RbAlAs (C2/m)

This crystal was derived from RbInP (C2/m; itself a constructed crystal) by replacing In by Al, then replacing P by As.

Method
HSE06: hybrid DFT (VASP), gave the structure
r2SCAN: meta-GGA DFT (VASP), relaxed for itself
PET-OMat-S+D3(BJ): machine-learned potential, relaxed for itself
rSCAN: meta-GGA DFT (GPAW), at the HSE06 geometry

Computing times, on virtual CPUs of a shared Intel Xeon server
Method | k-points | One run
HSE06 (VASP) | 4×4×2 | not given
r2SCAN (VASP) | 7×7×4 | not given
rSCAN (GPAW) | 7×7×4 | 3.8 min on 2 CPUs
MS1 (VASP) | 7×7×4 | not given
B3PW91 (VASP) | 4×4×2 | not given
PET-OMat-S+D3(BJ) | n/a | under 1 s on 1 CPU
One run is the wall time to compute the 6-atom cell from scratch, at fixed geometry with those k-points, plus any analysis of its bands, orbitals and charges, which differs between methods. Semilocal runs correct the energies, forces and stresses of HSE06 (VASP) for a coarse k-mesh, and a single run's time leaves them out.

The HSE06 k-mesh is coarse, which can put its gap about 0.05 eV off.

Structure
The crystal is monoclinic (C2/m). Its primitive cell in POSCAR format:
RbAlAs
1.0
-2.0484 -2.7329 4.7178
2.0484 -2.7329 4.7178
0 8.6428 0.0736
As Rb Al
2 2 2
Direct
0.2868 0.2868 0.2043
0.7132 0.7132 0.7957
0.067 0.067 0.3559
0.933 0.933 0.6441
0.3563 0.3563 0.9605
0.6437 0.6437 0.0395

Properties
Property | HSE06 | r2SCAN | PET-OMat-S+D3(BJ) | rSCAN
Band gap (eV) | 0.97 | 0.69 | n/a | 0.69
Formation energy (eV/atom) | −0.526 | −0.575 | −0.419 | n/a
Volume per atom (Å³) | 27.98 | 27.82 | 27.05 | n/a
Bulk modulus (GPa) | n/a | n/a | 31 | n/a
Harmonic-mean electron mass (m_e) | 0.383 | 0.400 | n/a | n/a
Harmonic-mean hole mass (m_e) | 0.42 | 0.44 | n/a | n/a

In HSE06 the gap is indirect. The hybrid B3PW91 in the program VASP disagrees on the band gap, giving 1.40 eV. LDA in the program VASP disagrees on the band gap, giving 0.37 eV.

Stability
At 0 K, PET-OMat-S+D3(BJ) finds no imaginary vibration in a supercell of 48 atoms.